Relaxed point defects in Cu2SiMgS4 (I-4)

Each is one defect in a periodic cell, named by the atoms that it adds and removes. Nearby atoms may have rearranged, and its site needn't be the most stable one. Unless it was free, the lattice is the bulk crystal's, which may come from another functional.

One S vacancy (Cu12Mg6S23Si6, charge +2), relaxed in r2SCAN:
47
Lattice="2.6458 -7.9374 -5.3236 2.6458 7.9374 -5.3236 7.9374 -2.6458 5.3236" pbc="T T T"
Cu 5.274 -2.958 -7.902
Cu 4.871 2.93 -7.579
Mg 8.318 -0.483 -7.501
S 6.349 -1.362 -6.578
S 4.041 1.196 -6.563
S 3.931 -3.999 -6.393
Si 5.84 -4.662 -5.86
Cu 7.803 -2.792 -5.434
Si 5.267 -0.01 -5.3
Si 10.614 0.004 -5.273
S 9.256 -1.246 -4.177
S 6.66 1.135 -4.175
S 3.999 4.085 -4.133
S 11.864 -4.258 -4.027
S 6.592 -4.136 -3.972
S 3.975 -1.143 -4.028
Mg 5.413 2.621 -2.795
Mg 10.532 -2.707 -2.716
Cu 7.973 -0.052 -2.7
Cu 2.629 0.107 -2.672
Cu 8.042 -5.346 -2.637
Mg 5.251 -2.609 -2.629
S 6.75 -1.324 -1.257
S 3.876 1.439 -1.295
S 9.122 1.36 -1.309
S 6.765 3.941 -1.262
S 9.152 -9.217 -1.21
S 6.81 -6.606 -1.178
S 3.815 -3.91 -1.178
S 9.107 -3.941 -1.209
S 1.471 -1.226 -1.202
Cu 10.215 4.932 -0.26
Cu 5.315 0.04 -0.056
Cu 10.587 0.028 -0.103
Cu 5.315 -5.248 0.015
Si 2.625 -2.58 0.013
Si 7.923 -2.612 -0.014
Si 7.929 2.59 -0.028
Cu 10.521 -5.175 0.111
S 6.631 -3.789 1.232
S 3.959 -1.371 1.174
S 9.25 -1.413 1.176
S 6.62 1.424 1.196
S 9.289 -6.761 1.275
Cu 5.285 -2.573 2.645
Mg 7.948 -0.021 2.618
Mg 7.972 -5.221 2.657

One S vacancy (Cu12Mg6S23Si6, charge -2), relaxed in r2SCAN:
47
Lattice="2.6458 -7.9374 -5.3236 2.6458 7.9374 -5.3236 7.9374 -2.6458 5.3236" pbc="T T T"
Cu 5.226 0.11 -10.306
Cu 5.039 1.815 -8.67
Cu 5.293 -2.696 -7.832
S 6.528 -1.191 -6.604
S 4.14 1.373 -6.475
S 4.192 -4.101 -6.394
Cu 7.982 -2.554 -5.378
Cu 2.709 -2.679 -5.304
Si 5.319 0.01 -5.326
Cu 2.663 2.676 -5.26
Si 5.386 -5.451 -5.009
S 11.845 -4.267 -4.068
S 6.765 -3.976 -4.082
S 4.036 -1.181 -4.062
S 9.314 -1.163 -4.121
S 6.626 1.207 -4.094
S 4.003 4.152 -4.055
Mg 4.603 -7.562 -3.248
Mg 10.763 -2.578 -2.738
Cu 7.948 -0.014 -2.676
Mg 5.299 2.655 -2.668
Cu 7.976 -5.256 -2.609
Mg 5.342 -2.677 -2.645
Cu 2.677 -0.009 -2.596
S 6.678 -6.658 -1.338
S 9.109 -9.249 -1.243
S 3.781 -3.866 -1.226
S 9.237 -3.897 -1.224
S 6.781 -1.355 -1.202
S 9.141 1.32 -1.243
S 3.915 1.353 -1.234
S 6.788 3.922 -1.24
S 1.378 -1.253 -1.139
Si 7.893 -7.892 -0.091
Cu 5.288 -5.268 -0.085
Si 2.639 -2.574 0.021
Si 7.996 -2.645 0.004
Cu 5.262 -0.051 0.005
Si 7.9 2.563 0.014
S 9.254 -6.813 1.221
S 6.66 -3.831 1.217
S 9.258 -1.454 1.275
S 3.791 -1.319 1.307
S 6.616 1.373 1.255
Cu 5.253 -2.579 2.587
Mg 7.992 -5.291 2.679
Mg 7.999 0.027 2.759

One S vacancy (Cu12Mg6S23Si6, charge +1, atomic moments summing to 0.7 μB), relaxed in r2SCAN:
47
Lattice="2.6458 -7.9374 -5.3236 2.6458 7.9374 -5.3236 7.9374 -2.6458 5.3236" pbc="T T T"
Cu 5.246 -2.894 -7.917
Cu 4.867 2.94 -7.576
Mg 8.348 -0.521 -7.466
S 6.343 -1.326 -6.566
S 4.025 1.205 -6.569
S 3.962 -4.037 -6.395
Si 6.008 -4.555 -5.989
Cu 7.802 -2.792 -5.401
Si 5.261 0.01 -5.297
Cu 2.631 -2.549 -5.247
S 9.262 -1.229 -4.175
S 6.624 1.175 -4.149
S 3.976 4.093 -4.143
S 11.85 -4.226 -4.049
S 3.977 -1.14 -4.037
S 6.571 -4.165 -3.944
Mg 10.512 -2.711 -2.715
Mg 5.271 -2.621 -2.664
Cu 7.955 -0.044 -2.707
Cu 2.62 0.091 -2.674
Mg 5.318 2.608 -2.725
Cu 8.04 -5.341 -2.649
S 6.751 -1.337 -1.255
S 9.117 1.35 -1.303
S 6.771 3.926 -1.259
S 9.142 -9.2 -1.226
S 6.812 -6.605 -1.176
S 9.116 -3.952 -1.197
S 3.822 -3.901 -1.19
S 1.46 -1.252 -1.21
S 3.85 1.362 -1.249
Cu 10.21 4.944 -0.293
Cu 5.319 0.031 -0.057
Cu 10.576 0.023 -0.1
Cu 5.305 -5.253 0.015
Si 2.616 -2.599 0.014
Si 7.93 -2.62 -0.015
Si 7.926 2.592 -0.026
Si 7.976 -7.92 0.057
S 6.633 -3.799 1.23
S 3.952 -1.394 1.183
S 9.243 -1.421 1.184
S 6.636 1.412 1.203
S 9.296 -6.743 1.274
Mg 7.986 0.005 2.643
Mg 7.961 -5.236 2.661
Cu 5.287 -2.594 2.652

One S vacancy (Cu12Mg6S23Si6, charge -1, atomic moments summing to 0.5 μB), loosely relaxed in r2SCAN:
47
Lattice="2.6458 -7.9374 -5.3236 2.6458 7.9374 -5.3236 7.9374 -2.6458 5.3236" pbc="T T T"
Cu 5.316 -0.043 -10.477
Cu 5.363 -2.592 -7.963
S 4.115 -3.9 -6.583
S 4.192 1.334 -6.553
S 6.521 -1.243 -6.512
Cu 7.969 -2.624 -5.297
Si 5.28 0.017 -5.298
Cu 2.699 2.619 -5.324
Cu 7.935 2.617 -5.339
Si 5.326 5.285 -5.288
Si 5.121 -5.196 -5.121
S 11.836 -4.137 -4.056
S 6.618 -4.005 -4.053
S 9.298 -1.166 -4.084
S 4.003 4.108 -4.06
Cu 3.21 -5.866 -4.007
S 3.977 -1.156 -4.042
S 6.564 1.2 -4.028
Mg 4.796 -7.761 -2.993
Cu 7.887 -5.276 -2.621
Mg 5.282 -2.625 -2.596
Mg 10.632 -2.593 -2.623
Cu 2.644 0.047 -2.572
Cu 7.926 -0.003 -2.627
Mg 5.205 2.611 -2.566
S 6.675 -6.71 -1.302
S 9.171 -9.284 -1.222
S 3.818 -3.933 -1.2
S 9.116 -3.914 -1.221
S 1.445 -1.339 -1.161
S 9.147 1.35 -1.217
S 6.747 3.932 -1.226
S 6.723 -1.315 -1.148
S 3.712 1.414 -1.075
Si 7.918 -7.957 -0.069
Cu 10.579 -5.246 -0.002
Si 7.935 -2.636 0.033
Si 7.92 2.628 0.011
Cu 5.192 0.018 0.079
S 9.359 -6.899 1.175
S 6.609 1.459 1.248
S 6.677 -3.885 1.26
S 3.846 -1.4 1.334
S 9.245 -1.447 1.256
Cu 5.298 -2.65 2.639
Mg 8.065 -5.377 2.659
Mg 7.956 0.039 2.691

One S vacancy (Cu12Mg6S23Si6, charge -3, atomic moments summing to 0.4 μB), loosely relaxed in r2SCAN:
47
Lattice="2.6458 -7.9374 -5.3236 2.6458 7.9374 -5.3236 7.9374 -2.6458 5.3236" pbc="T T T"
Cu 5.31 0.172 -10.255
Cu 5.106 1.861 -8.573
Cu 5.267 -2.68 -7.833
S 6.51 -1.207 -6.584
S 4.17 -4.109 -6.417
S 4.105 1.346 -6.426
Cu 7.995 -2.554 -5.377
Cu 2.697 -2.699 -5.291
Si 5.304 -0.014 -5.303
Cu 2.657 2.697 -5.241
Si 5.342 -5.519 -5.044
S 11.849 -4.257 -4.083
S 6.75 -4.005 -4.142
S 9.342 -1.156 -4.144
S 6.631 1.196 -4.106
S 4.04 -1.221 -4.035
S 3.997 4.181 -4.039
Mg 4.665 -7.428 -3.092
Mg 10.792 -2.554 -2.762
Cu 7.962 -0.033 -2.695
Mg 5.319 2.667 -2.702
Cu 7.936 -5.259 -2.635
Mg 5.326 -2.79 -2.644
Cu 2.662 -0.023 -2.601
S 6.631 -6.653 -1.371
S 9.241 -3.91 -1.25
S 3.948 1.347 -1.296
S 9.145 1.319 -1.253
S 6.801 3.92 -1.251
S 9.168 -9.302 -1.212
S 3.71 -3.863 -1.219
S 6.766 -1.385 -1.239
S 1.329 -1.184 -1.101
Cu 5.228 -5.271 -0.162
Si 7.946 -7.87 -0.116
Si 7.99 -2.665 -0.026
Si 2.626 -2.506 0.039
Cu 5.255 -0.064 -0.017
Si 7.906 2.561 0.011
S 6.648 -3.853 1.178
S 6.614 1.364 1.241
S 9.283 -6.809 1.286
S 9.24 -1.469 1.26
S 3.801 -1.286 1.349
Cu 5.285 -2.569 2.586
Mg 8.007 -5.258 2.689
Mg 7.982 0.002 2.757

One Mg vacancy (Cu12Mg5S24Si6, charge -2), loosely relaxed in r2SCAN:
47
Lattice="2.6458 -7.9374 -5.3236 2.6458 7.9374 -5.3236 7.9374 -2.6458 5.3236" pbc="T T T"
Cu 5.344 -2.686 -8.023
Mg 7.93 -0.036 -7.998
Cu 5.294 2.639 -7.986
S 4.108 1.282 -6.564
S 4.105 -3.995 -6.547
S 6.478 -1.308 -6.545
Si 5.34 -5.338 -5.378
Cu 7.978 -2.704 -5.361
Cu 2.663 -2.639 -5.32
Si 5.347 0.039 -5.286
Si 10.575 -0.009 -5.337
Cu 7.866 2.604 -5.295
Cu 2.711 2.704 -5.297
Si 5.242 5.25 -5.283
Cu 2.651 7.929 -5.323
S 4.003 -6.481 -4.102
S 6.571 -4.103 -4.085
S 11.891 -4.127 -4.104
S 3.99 -1.171 -4.1
S 9.283 -1.191 -4.102
S 6.503 1.246 -4.036
S 4.09 4.046 -4.035
Cu 7.935 -5.298 -2.674
Mg 10.609 -2.657 -2.683
Mg 5.277 -2.627 -2.668
Cu 7.894 0.036 -2.711
Cu 2.686 0.051 -2.603
Mg 10.564 2.648 -2.648
Cu 7.883 5.235 -2.627
S 3.903 1.453 -1.3
S 6.683 3.847 -1.291
S 9.117 -9.238 -1.248
S 6.736 -6.644 -1.231
S 3.826 -3.929 -1.244
S 9.125 -3.938 -1.24
S 1.464 -1.349 -1.24
S 6.751 -1.338 -1.229
S 9.128 1.336 -1.224
Si 7.899 2.687 -0.06
Si 7.934 -2.638 -0.004
Cu 5.229 0.063 -0.027
S 9.223 -6.749 1.222
S 6.631 -3.837 1.213
S 3.952 -1.459 1.207
S 9.252 -1.463 1.218
S 6.655 1.458 1.227
Mg 7.96 0.007 2.65

One Mg vacancy (Cu12Mg5S24Si6, charge -1, atomic moments summing to 0.9 μB), loosely relaxed in r2SCAN:
47
Lattice="2.6458 -7.9374 -5.3236 2.6458 7.9374 -5.3236 7.9374 -2.6458 5.3236" pbc="T T T"
Cu 5.352 -2.704 -8.046
Mg 7.921 -0.027 -8
Cu 5.292 2.638 -7.988
S 4.112 1.29 -6.553
S 4.116 -3.992 -6.543
S 6.468 -1.314 -6.546
Si 5.339 -5.334 -5.366
Cu 7.984 -2.709 -5.38
Cu 2.667 -2.643 -5.315
Si 5.338 0.031 -5.287
Si 10.569 -0.003 -5.336
Cu 7.877 2.597 -5.299
Cu 2.693 2.702 -5.299
Si 5.249 5.256 -5.314
S 3.998 -6.477 -4.105
S 6.584 -4.103 -4.087
S 11.894 -4.114 -4.098
S 3.994 -1.173 -4.095
S 9.265 -1.202 -4.108
S 4.087 4.047 -4.06
S 6.519 1.241 -4.046
Cu 7.936 -5.297 -2.67
Mg 10.603 -2.653 -2.668
Mg 5.288 -2.632 -2.667
Cu 7.893 0.042 -2.713
Mg 10.57 2.657 -2.654
Cu 2.7 0.067 -2.613
Cu 7.875 5.232 -2.628
S 3.832 -3.934 -1.251
S 3.908 1.453 -1.288
S 6.686 3.832 -1.292
S 9.102 -9.242 -1.246
S 6.733 -6.642 -1.233
S 9.125 -3.943 -1.229
S 1.466 -1.337 -1.246
S 6.757 -1.337 -1.218
S 9.127 1.345 -1.218
Si 7.937 -2.643 0.003
Cu 0.005 -0.001 -0.005
Cu 5.226 0.061 -0.023
Si 7.901 2.686 -0.039
S 9.22 -6.754 1.223
S 6.621 -3.833 1.215
S 3.943 -1.465 1.203
S 9.25 -1.46 1.224
S 6.655 1.457 1.236
Mg 7.957 0.006 2.669

One Si vacancy (Cu12Mg6S24Si5, charge -4), relaxed in r2SCAN:
47
Lattice="2.6458 -7.9374 -5.3236 2.6458 7.9374 -5.3236 7.9374 -2.6458 5.3236" pbc="T T T"
Cu 5.263 0.002 -10.558
Cu 5.413 -2.662 -7.981
Cu 5.194 2.695 -7.983
Mg 7.812 -0.115 -7.901
S 4.099 -4.021 -6.574
S 4.131 1.355 -6.587
S 6.464 -1.356 -6.547
Cu 7.897 -2.637 -5.455
Cu 2.704 2.591 -5.441
Si 5.291 -5.298 -5.333
Cu 2.675 -2.599 -5.258
Si 10.53 -0.015 -5.334
Si 5.305 5.249 -5.32
Cu 7.931 2.644 -5.183
S 3.998 -6.455 -4.07
S 6.576 -4.108 -4.093
S 3.9 -1.186 -4.08
S 9.276 -1.221 -4.12
S 6.679 1.2 -4.072
S 4.032 4.051 -4.11
S 11.858 -4.126 -4.019
Mg 5.19 -2.542 -2.771
Cu 7.919 -5.299 -2.665
Cu 7.971 0.089 -2.669
Mg 5.402 2.55 -2.743
Cu 7.926 5.28 -2.674
Mg 10.665 -2.505 -2.583
Cu 2.603 -0.115 -2.644
S 6.729 -6.664 -1.269
S 9.117 -3.913 -1.275
S 6.768 -1.342 -1.268
S 3.813 1.348 -1.261
S 9.123 -9.251 -1.229
S 3.875 -3.917 -1.234
S 9.171 1.373 -1.167
S 6.751 3.932 -1.21
S 1.398 -1.37 -1.149
Cu 5.291 -0.003 -0.05
Si 7.957 -2.618 -0.028
Si 7.961 2.668 0.005
S 9.21 -6.729 1.131
S 6.685 -3.813 1.227
S 3.945 -1.438 1.216
S 9.233 -1.438 1.223
S 6.638 1.451 1.216
Mg 7.968 -5.33 2.65
Mg 7.937 -0.012 2.657

One Si vacancy (Cu12Mg6S24Si5, charge -3, atomic moments summing to 0.8 μB), relaxed in r2SCAN:
47
Lattice="2.6458 -7.9374 -5.3236 2.6458 7.9374 -5.3236 7.9374 -2.6458 5.3236" pbc="T T T"
Cu 5.268 0.008 -10.567
Cu 5.385 -2.702 -7.99
Cu 5.212 2.694 -7.979
Mg 7.841 -0.068 -7.906
S 4.078 -4.025 -6.564
S 6.483 -1.401 -6.6
S 4.118 1.389 -6.584
Cu 7.912 -2.627 -5.438
Cu 2.698 2.616 -5.407
Si 5.295 -5.295 -5.334
Si 10.538 -0.019 -5.329
Si 5.308 5.267 -5.32
Cu 2.669 -2.604 -5.235
Cu 7.928 2.658 -5.172
S 3.999 -6.452 -4.072
S 6.571 -4.102 -4.09
S 3.921 -1.166 -4.121
S 9.28 -1.227 -4.104
S 6.672 1.173 -4.118
S 4.045 4.05 -4.091
S 11.86 -4.127 -4.033
Mg 5.182 -2.529 -2.772
Cu 7.921 -5.296 -2.668
Cu 2.626 -0.128 -2.656
Cu 7.959 0.091 -2.686
Mg 5.416 2.513 -2.744
Cu 7.924 5.282 -2.672
Mg 10.662 -2.537 -2.572
S 9.112 -3.919 -1.265
S 6.76 -1.334 -1.269
S 3.81 1.347 -1.263
S 9.118 -9.257 -1.222
S 6.743 -6.653 -1.249
S 3.877 -3.911 -1.225
S 1.401 -1.367 -1.153
S 9.162 1.367 -1.184
S 6.746 3.927 -1.216
Si 7.95 -2.613 -0.032
Cu 5.282 -0.004 -0.045
Si 7.951 2.659 0.009
S 9.217 -6.739 1.156
S 6.679 -3.802 1.229
S 3.94 -1.433 1.226
S 9.237 -1.443 1.224
S 6.633 1.449 1.217
Mg 7.962 -5.31 2.643
Mg 7.924 -0.021 2.657

One interstitial S atom (Cu12Mg6S25Si6, charge -2), loosely relaxed in r2SCAN:
49
Lattice="2.6458 -7.9374 -5.3236 2.6458 7.9374 -5.3236 7.9374 -2.6458 5.3236" pbc="T T T"
Cu 5.248 -2.68 -8.028
Mg 7.861 0.004 -8.035
S 4.027 -4.038 -6.652
S 4.264 1.213 -6.725
S 6.473 -1.363 -6.592
Cu 7.818 2.519 -5.465
Si 5.272 -5.243 -5.389
Si 5.301 -0.052 -5.392
Cu 7.83 -2.5 -5.17
Si 5.392 5.217 -5.189
Cu 3.305 2.41 -5.063
S 3.915 -1.189 -4.203
S 6.589 1.083 -4.161
S 3.978 -6.419 -4.148
S 6.501 -4.062 -4.086
S 11.87 -4.043 -4.081
S 9.277 -1.085 -4.036
S 4.176 4.034 -3.878
Cu 2.572 -5.179 -2.819
Cu 7.901 -5.255 -2.693
Mg 5.117 -2.655 -2.687
Mg 10.486 -2.621 -2.618
Cu 2.86 -0.084 -2.513
Cu 7.908 -0.044 -2.499
Mg 5.629 2.587 -2.535
S 8.786 1.924 -1.671
S 9.135 -9.097 -1.254
S 6.701 -6.661 -1.318
S 3.741 -4.006 -1.259
S 6.523 -1.364 -1.296
S 9.025 -3.908 -1.236
S 3.9 1.424 -1.229
S 6.615 4.242 -1.089
S 1.54 -1.463 -0.988
Cu 10.5 -5.304 -0.103
S 9.14 -0.617 -0.055
Si 7.859 2.846 -0.057
Cu 10.532 -10.525 -0.001
Si 7.908 -7.874 -0.022
Cu 5.299 0.058 0.023
Si 7.961 -2.481 0.076
S 6.345 -3.859 0.943
S 9.11 -6.599 1.234
S 6.659 1.561 1.209
S 3.986 -1.414 1.292
S 8.656 -2.487 2.163
Mg 8.175 -0.113 2.242
Mg 7.895 -4.807 2.542
Cu 5.328 -2.653 2.67

One interstitial S atom (Cu12Mg6S25Si6, charge -1, atomic moments summing to 0.8 μB), loosely relaxed in r2SCAN:
49
Lattice="2.6458 -7.9374 -5.3236 2.6458 7.9374 -5.3236 7.9374 -2.6458 5.3236" pbc="T T T"
Cu 5.228 -2.636 -7.994
Mg 7.872 0.014 -8.028
S 4.019 -4.031 -6.653
S 4.297 1.192 -6.677
S 6.508 -1.364 -6.568
Si 5.252 -5.251 -5.389
Cu 7.809 2.498 -5.381
Si 5.348 -0.074 -5.34
Cu 3.214 2.527 -5.253
Cu 7.885 -2.543 -5.185
Si 5.362 5.246 -5.209
S 3.927 -1.219 -4.213
S 3.97 -6.417 -4.133
S 6.512 -4.081 -4.108
S 11.857 -4.016 -4.066
S 9.27 -1.093 -4.017
S 6.609 1.066 -4.046
S 4.063 4.084 -3.955
Cu 2.581 -5.188 -2.777
Cu 7.886 -5.288 -2.705
Mg 5.078 -2.732 -2.729
Mg 10.503 -2.614 -2.59
Mg 5.459 2.637 -2.601
Cu 2.919 -0.122 -2.522
Cu 8.039 -0.005 -2.25
S 9.004 1.94 -1.566
S 6.698 -6.657 -1.287
S 9.011 -3.929 -1.258
S 6.472 -1.405 -1.337
S 9.127 -9.121 -1.245
S 3.741 -4.02 -1.208
S 3.879 1.42 -1.229
S 6.635 4.172 -1.151
S 1.562 -1.386 -1.025
S 9.038 -0.616 -0.194
Cu 10.489 -5.315 -0.106
Cu 10.538 -10.525 0.004
Si 7.904 -7.885 -0.006
Si 7.899 -2.532 0.011
Cu 5.27 0.028 -0.011
Si 7.884 2.845 -0.045
S 6.361 -3.855 0.979
S 9.131 -6.625 1.242
S 6.647 1.548 1.17
S 3.978 -1.425 1.292
S 8.762 -2.372 2.028
Mg 8.05 -0.088 2.333
Mg 8.01 -4.761 2.486
Cu 5.338 -2.649 2.673

One interstitial S atom (Cu12Mg6S25Si6, charge -3, atomic moments summing to 0.5 μB), loosely relaxed in r2SCAN:
49
Lattice="2.6458 -7.9374 -5.3236 2.6458 7.9374 -5.3236 7.9374 -2.6458 5.3236" pbc="T T T"
Cu 5.327 -2.782 -8.062
S 4.245 1.189 -6.799
S 4.021 -4.048 -6.662
S 6.474 -1.385 -6.633
Si 5.259 -0.087 -5.454
Cu 7.818 2.518 -5.479
Si 5.296 -5.239 -5.415
Si 5.435 5.158 -5.156
Cu 7.777 -2.466 -5.112
Cu 3.395 2.464 -5.139
S 3.846 -1.175 -4.263
S 6.566 1.058 -4.29
S 3.993 -6.43 -4.187
S 6.467 -4.053 -4.067
S 11.912 -4.121 -4.079
S 9.304 -1.079 -4.022
S 4.326 3.931 -3.814
Cu 2.586 -5.178 -2.852
Mg 5.229 -7.933 -2.726
Mg 10.482 -2.694 -2.654
Mg 5.075 -2.59 -2.732
Cu 7.895 -5.185 -2.641
Cu 7.859 -0.048 -2.622
Cu 7.932 5.277 -2.603
Cu 2.918 -0.082 -2.46
Mg 5.904 2.535 -2.504
S 8.568 1.94 -1.731
S 6.453 -1.255 -1.436
S 6.704 -6.661 -1.319
S 3.771 -4.011 -1.295
S 9.137 -9.1 -1.231
S 8.974 -3.803 -1.188
S 3.957 1.466 -1.248
S 6.597 4.273 -0.977
S 1.534 -1.579 -0.945
Cu 10.448 -5.292 -0.171
Cu 10.554 -10.566 -0.014
Si 7.913 -7.866 -0.022
Cu 5.307 0.071 0.026
Si 7.811 2.822 0.003
S 9.216 -0.475 0.069
Si 7.903 -2.304 0.181
S 6.261 -3.88 1
S 9.101 -6.582 1.232
S 4.004 -1.403 1.286
S 6.62 1.552 1.281
S 8.737 -2.539 2.264
Mg 8.156 -0.182 2.264
Mg 7.823 -4.805 2.559

One interstitial Mg atom (Cu12Mg7S24Si6, charge +2), loosely relaxed in r2SCAN:
49
Lattice="2.6458 -7.9374 -5.3236 2.6458 7.9374 -5.3236 7.9374 -2.6458 5.3236" pbc="T T T"
Cu 5.209 2.7 -7.971
Cu 5.146 -2.686 -7.936
Mg 7.842 0.036 -7.947
S 6.404 -1.356 -6.561
S 4.007 1.16 -6.626
S 3.99 -4.005 -6.529
Cu 5.332 2.608 -5.378
Si 5.194 -5.287 -5.304
Cu 7.845 -2.642 -5.293
Cu 13.129 -2.576 -5.263
Si 5.191 -0.144 -5.313
Si 10.476 0.014 -5.293
Cu 7.885 2.645 -5.328
S 3.899 -6.448 -4.05
S 6.541 -4.134 -4.103
S 11.855 -4.125 -4.087
S 3.849 -1.229 -4.087
S 9.163 -1.175 -4.078
S 6.485 1.101 -4.08
S 4.031 4.139 -4.066
Mg 10.39 -2.758 -2.765
Mg 5.327 -2.593 -2.752
Cu 7.87 -5.29 -2.634
Cu 7.917 -0.051 -2.588
Cu 2.57 -0.003 -2.649
Cu 7.845 5.337 -2.64
Mg 5.278 2.605 -2.507
S 3.784 -3.774 -1.283
S 9.008 1.46 -1.304
S 9.008 -9.234 -1.172
S 6.669 -6.623 -1.211
S 9.012 -3.941 -1.187
S 1.338 -1.264 -1.187
S 6.643 -1.3 -1.2
S 3.714 1.345 -1.225
S 6.681 4.01 -1.19
Cu 10.454 -5.331 0.012
Si 7.782 -2.656 -0.006
Si 2.614 -2.472 -0.008
Mg 10.401 -0.006 0.003
Cu 5.199 0.07 0.007
Si 7.843 2.702 0.026
S 6.48 -3.808 1.23
S 6.56 1.49 1.226
S 9.124 -6.742 1.273
S 9.047 -1.5 1.322
S 3.896 -1.372 1.265
Mg 7.884 -5.18 2.617
Mg 7.76 0.032 2.733

One interstitial Mg atom (Cu12Mg7S24Si6, charge +1, atomic moments summing to 0.6 μB), loosely relaxed in r2SCAN:
49
Lattice="2.6458 -7.9374 -5.3236 2.6458 7.9374 -5.3236 7.9374 -2.6458 5.3236" pbc="T T T"
Cu 5.213 -2.739 -7.984
Mg 7.795 0.003 -7.95
S 3.685 1.482 -6.802
S 4.005 -4.007 -6.553
S 6.458 -1.442 -6.568
Cu 5.399 2.31 -5.52
Si 5.297 -0.061 -5.369
Si 5.182 -5.29 -5.302
Cu 7.84 -2.692 -5.276
Cu 13.132 -2.598 -5.254
Si 10.456 0.024 -5.316
Cu 7.904 2.569 -5.23
S 6.503 -4.129 -4.078
S 3.899 -1.178 -4.126
S 9.132 -1.16 -4.123
S 4.073 4.089 -4.059
S 3.877 -6.435 -4.045
S 11.844 -4.106 -4.036
S 6.609 1.118 -3.91
Mg 10.358 -2.694 -2.762
Cu 2.493 -5.171 -2.719
Mg 5.264 -2.576 -2.739
Cu 2.606 -0.028 -2.657
Cu 7.848 -5.292 -2.636
Cu 7.84 5.333 -2.641
Cu 8.013 -0.075 -2.497
Mg 5.316 2.597 -2.502
S 3.782 -3.831 -1.253
S 9.003 -9.242 -1.169
S 6.639 -6.633 -1.244
S 8.992 -3.927 -1.205
S 1.361 -1.289 -1.173
S 6.646 -1.313 -1.189
S 3.716 1.354 -1.221
S 9.026 1.499 -1.241
S 6.686 4.019 -1.165
Cu 10.521 -5.253 -0.039
Si 7.776 -2.667 0.011
Si 2.624 -2.526 0.002
Cu 5.2 0.065 0.001
Mg 10.347 0.032 0.086
Si 7.848 2.733 0.054
S 9.121 -6.662 1.153
S 6.553 1.502 1.23
S 6.489 -3.829 1.252
S 3.891 -1.379 1.259
S 9.017 -1.52 1.367
Mg 7.907 -5.215 2.632
Mg 7.736 0.04 2.746

One interstitial Si atom (Cu12Mg6S24Si7, charge +4), loosely relaxed in r2SCAN:
49
Lattice="2.6458 -7.9374 -5.3236 2.6458 7.9374 -5.3236 7.9374 -2.6458 5.3236" pbc="T T T"
Mg 7.892 -0.036 -7.964
Cu 5.322 -2.599 -7.937
S 4.197 1.345 -6.606
S 4.185 -3.963 -6.527
S 6.473 -1.305 -6.482
Cu 2.955 2.704 -5.351
Cu 2.663 -7.878 -5.298
Si 5.33 -5.311 -5.308
Cu 2.666 -2.718 -5.335
Cu 7.945 -2.561 -5.253
Si 5.304 0.036 -5.327
Si 10.598 -0.043 -5.286
Cu 7.947 2.582 -5.294
S 3.83 -1.064 -4.19
S 4.032 -6.476 -4.096
S 6.659 -4.112 -4.109
S 3.994 4.185 -4.057
S 11.946 -4.062 -4.045
S 9.313 -1.203 -4.01
S 6.579 1.198 -4.047
Mg 4.874 -2.882 -3.068
Cu 7.927 -0.002 -2.685
Mg 5.323 2.733 -2.695
Cu 2.8 -5.234 -2.634
Mg 10.635 -2.629 -2.601
Cu 7.536 -5.141 -2.388
Cu 2.921 -0.232 -2.382
S 9.145 -4.061 -1.276
S 6.676 -1.475 -1.288
S 3.866 1.423 -1.296
S 9.097 -9.301 -1.2
S 6.697 -6.741 -1.159
S 3.902 -3.923 -1.157
S 1.42 -1.338 -1.184
S 9.138 1.442 -1.218
S 6.715 4.065 -1.215
Si 7.861 -0.012 -0.231
Si 7.873 -2.918 -0.07
Cu 5.028 -0.024 -0.05
Si 2.662 -2.628 0.01
Si 7.968 2.929 -0.01
S 9.077 -1.307 0.966
S 6.752 1.319 1.036
S 9.327 -6.83 1.207
S 6.609 -3.902 1.272
S 3.948 -1.464 1.265
Mg 8.161 -5.269 2.515
Cu 5.297 -2.636 2.648
Mg 7.95 -0.007 2.923

One interstitial Si atom (Cu12Mg6S24Si7, charge +3, atomic moments summing to 0.8 μB), loosely relaxed in r2SCAN:
49
Lattice="2.6458 -7.9374 -5.3236 2.6458 7.9374 -5.3236 7.9374 -2.6458 5.3236" pbc="T T T"
Mg 7.932 -0.033 -7.966
Cu 5.315 -2.587 -7.938
S 4.183 -3.964 -6.529
S 6.455 -1.264 -6.502
S 4.101 1.342 -6.531
Cu 2.844 2.868 -5.417
Cu 2.706 -7.858 -5.347
Si 5.31 -5.273 -5.284
Cu 7.92 -2.588 -5.307
Si 5.27 0.037 -5.308
Cu 7.927 2.563 -5.275
Cu 2.745 -2.77 -5.222
S 4.03 -6.477 -4.078
S 6.617 -4.086 -4.092
S 11.993 -4.017 -4.095
S 9.332 -1.209 -4.1
S 3.859 -1.085 -4.123
S 4.033 4.231 -4.056
S 6.564 1.188 -4.035
S 9.39 -6.263 -3.901
Mg 4.952 -2.82 -2.896
Cu 7.928 -0.054 -2.742
Mg 5.324 2.746 -2.68
Cu 2.709 -5.312 -2.623
Cu 7.823 -5.282 -2.576
Mg 10.625 -2.643 -2.636
Cu 2.948 -0.178 -2.345
S 6.94 -1.949 -1.686
S 9.135 -9.254 -1.242
S 6.729 -6.681 -1.196
S 9.307 -4.171 -1.217
S 1.437 -1.352 -1.23
S 3.883 1.453 -1.229
S 6.753 4.042 -1.223
S 3.84 -3.985 -1.146
S 9.038 1.351 -1.144
Si 7.26 -0.192 -0.418
Si 7.96 -3.029 -0.101
Si 7.976 -7.95 -0.002
Si 2.696 -2.595 -0.008
Si 7.951 2.876 0.061
Cu 5.18 0.376 0.298
S 8.838 -1.223 0.799
S 6.623 -3.938 1.247
S 4.043 -1.397 1.203
S 9.288 -6.817 1.254
Mg 7.999 -5.372 2.637
Cu 5.32 -2.625 2.638
Mg 7.986 0.019 2.825
